Relaxed structures: Fddd TiGe2(010) on Pm-3m ScPt3(111)

4 cells of TiGe2(010) on 3 of ScPt3(111), with [10-1] along [1-21]; the film is strained by −3.0% and −3.5% in the plane and +1.8% along its normal. The learned potential PET-MAD placed the film on the substrate, for up to three pairs of terminations. DFT then relaxed up to 6 Å on each side of the interface, with the rest of the substrate held and the rest of the film rigid, and the same atoms of each slab alone.

The interface (48 Ge, 54 Pt, 18 Sc and 24 Ti atoms), relaxed in r2SCAN+rVV10:
144
Lattice="0 9.7329 0 -8.4289 -4.8664 0 0 0 40.32" pbc="T T F"
Sc -5.623 -3.241 7.451
Pt -7.052 -0.822 7.48
Pt -4.189 -0.824 7.48
Pt -1.433 -0.822 7.48
Sc -2.813 1.626 7.451
Pt -5.622 1.657 7.481
Pt -0.002 1.657 7.481
Pt -6.999 4.043 7.48
Pt -4.242 4.044 7.48
Pt -1.38 4.043 7.48
Pt -2.812 6.524 7.481
Sc -0.004 6.492 7.451
Sc -2.811 -1.62 9.722
Sc -5.62 3.246 9.722
Sc -0.001 3.246 9.722
Pt -7.022 -4.05 9.761
Pt -5.62 -1.621 9.759
Pt -7.027 0.815 9.76
Pt -4.213 0.816 9.761
Pt -1.408 0.815 9.76
Pt -2.81 3.245 9.759
Pt -4.217 5.682 9.76
Pt -1.403 5.683 9.761
Pt -0.001 8.111 9.759
Pt -7.024 -2.433 12.032
Pt -4.215 -2.433 12.032
Sc -5.619 0 12.032
Pt -2.81 0 12.032
Sc 0 0 12.032
Pt -7.024 2.433 12.032
Pt -4.215 2.433 12.032
Pt -1.405 2.433 12.032
Pt -5.619 4.866 12.032
Sc -2.81 4.866 12.032
Pt 0 4.866 12.032
Pt -1.405 7.3 12.032
Sc -5.619 -3.244 14.326
Pt -7.024 -0.811 14.326
Pt -4.215 -0.811 14.326
Pt -1.405 -0.811 14.326
Pt -5.619 1.622 14.326
Sc -2.81 1.622 14.326
Pt 0 1.622 14.326
Pt -7.024 4.055 14.326
Pt -4.215 4.055 14.326
Pt -1.405 4.055 14.326
Pt -2.81 6.489 14.326
Sc 0 6.489 14.326
Pt -5.626 -1.659 16.59
Sc -2.831 -1.616 16.65
Pt -7.044 0.803 16.627
Pt -4.201 0.831 16.621
Pt -1.393 0.808 16.632
Pt -8.406 3.25 16.622
Sc -5.588 3.229 16.63
Pt -2.817 3.233 16.629
Sc -0.017 3.261 16.635
Pt -7.03 5.665 16.619
Pt -4.233 5.691 16.611
Pt -1.379 5.697 16.596
Sc -5.605 -0.106 18.692
Sc -2.787 4.956 18.695
Pt -7.033 -2.44 18.896
Pt -2.843 0.072 18.931
Pt -7.024 2.45 18.916
Pt -1.382 2.374 18.931
Pt -5.552 4.844 18.916
Sc -8.413 4.862 18.889
Pt -1.3 7.245 18.887
Pt -4.174 2.448 19.209
Pt -4.214 7.295 19.297
Pt -8.388 -0.001 19.352
Ge -2.152 8.425 20.766
Ge -6.198 1.281 20.866
Ge -2.156 3.597 20.875
Ge -6.305 6.084 20.858
Ti -0.005 2.419 21.345
Ti -8.411 2.382 21.355
Ti -4.265 4.767 21.44
Ti -4.176 -0.026 21.489
Ge -8.403 -0.032 22.003
Ge -4.198 7.236 22.018
Ge 0 9.695 21.997
Ge -4.182 2.386 22.165
Ge -6.303 -1.255 22.763
Ge -2.062 1.167 22.793
Ge -6.344 3.619 22.799
Ge -2.1 6.018 22.764
Ti -2.111 8.468 23.487
Ti -6.318 1.179 23.554
Ti -2.095 3.6 23.561
Ti -6.31 6.041 23.552
Ge -8.412 -2.472 24.24
Ge -0.011 7.257 24.239
Ge -4.203 -0.049 24.278
Ge -4.204 4.827 24.27
Ge -8.422 -0.04 24.987
Ge -4.207 2.39 24.983
Ge -8.428 4.824 24.965
Ge -4.206 7.254 24.979
Ti -6.312 -1.259 25.621
Ti -6.324 3.609 25.636
Ti -2.102 6.039 25.639
Ti -2.095 1.175 25.651
Ge -6.315 1.174 26.41
Ge -2.101 3.607 26.41
Ge -6.315 6.04 26.41
Ge -2.101 8.474 26.41
Ge -8.422 -2.477 27.145
Ge -4.207 -0.043 27.145
Ge -8.422 2.39 27.145
Ge -4.207 4.823 27.145
Ti -8.423 -0.042 27.878
Ti -4.208 2.392 27.878
Ti -8.423 4.825 27.878
Ti -4.208 7.258 27.878
Ge -6.314 -1.257 28.615
Ge -2.1 1.177 28.615
Ge -6.314 3.61 28.615
Ge -2.1 6.043 28.615
Ge -6.315 1.177 29.297
Ge -2.1 3.61 29.297
Ge -6.315 6.043 29.297
Ge -2.1 8.476 29.297
Ti -8.422 -2.474 29.98
Ti -4.207 -0.041 29.98
Ti -8.422 2.392 29.98
Ti -4.207 4.825 29.98
Ge -8.424 -0.042 30.882
Ge -4.209 2.391 30.882
Ge -8.424 4.825 30.882
Ge -4.209 7.258 30.882
Ge -6.319 -1.262 31.538
Ge -2.104 1.171 31.538
Ge -6.319 3.604 31.538
Ge -2.104 6.038 31.538
Ti -6.31 1.171 32.081
Ti -2.096 3.604 32.081
Ti -6.31 6.037 32.081
Ti -2.096 8.47 32.081
Ge -8.422 -2.49 32.866
Ge -4.208 -0.056 32.866
Ge -8.422 2.377 32.866
Ge -4.208 4.81 32.866

The strained slab of Fddd TiGe2(010) alone (48 Ge and 24 Ti atoms), relaxed in r2SCAN+rVV10:
72
Lattice="0 9.7329 0 -8.4289 -4.8664 0 0 0 25.6" pbc="T T F"
Ge -6.32 1.212 6.709
Ge -2.106 3.644 6.709
Ge -6.322 6.076 6.708
Ge -2.106 8.511 6.71
Ti -4.229 -0.038 7.504
Ti -0.015 2.395 7.503
Ti -4.23 4.828 7.503
Ti -0.014 7.261 7.503
Ge -8.42 -0.038 8.004
Ge -4.205 2.395 8.005
Ge -8.42 4.828 8.006
Ge -4.207 7.261 8.003
Ge -6.325 -1.269 8.685
Ge -2.111 1.164 8.686
Ge -6.325 3.597 8.685
Ge -2.111 6.031 8.684
Ti -6.328 1.168 9.584
Ti -2.113 3.601 9.584
Ti -6.328 6.035 9.584
Ti -2.114 8.468 9.585
Ge -4.219 -0.044 10.282
Ge -0.004 2.389 10.282
Ge -4.219 4.823 10.282
Ge -0.005 7.256 10.282
Ge -4.218 2.388 10.982
Ge -0.004 4.822 10.982
Ge -4.218 7.255 10.982
Ge -0.003 9.688 10.982
Ti -6.326 -1.262 11.646
Ti -2.112 1.171 11.645
Ti -6.326 3.604 11.646
Ti -2.112 6.038 11.646
Ge -6.326 1.171 12.433
Ge -2.111 3.604 12.433
Ge -6.326 6.037 12.433
Ge -2.111 8.47 12.433
Ge -4.218 -0.047 13.169
Ge -0.003 2.387 13.169
Ge -4.218 4.82 13.169
Ge -0.003 7.253 13.169
Ti -4.219 2.388 13.901
Ti -0.005 4.822 13.901
Ti -4.219 7.255 13.901
Ti -0.005 9.688 13.901
Ge -6.325 -1.26 14.638
Ge -2.111 1.173 14.638
Ge -6.325 3.607 14.638
Ge -2.111 6.04 14.638
Ge -6.325 1.174 15.321
Ge -2.111 3.607 15.321
Ge -6.325 6.04 15.321
Ge -2.111 8.473 15.321
Ti -4.218 -0.044 16.004
Ti -0.004 2.389 16.004
Ti -4.218 4.822 16.004
Ti -0.004 7.255 16.004
Ge -4.22 2.388 16.905
Ge -0.006 4.821 16.905
Ge -4.22 7.255 16.905
Ge -0.006 9.688 16.905
Ge -6.329 -1.265 17.561
Ge -2.115 1.168 17.561
Ge -6.329 3.601 17.561
Ge -2.115 6.034 17.561
Ti -6.321 1.167 18.104
Ti -2.107 3.601 18.104
Ti -6.321 6.034 18.104
Ti -2.107 8.467 18.104
Ge -4.219 -0.06 18.89
Ge -0.004 2.374 18.89
Ge -4.219 4.807 18.89
Ge -0.004 7.24 18.89
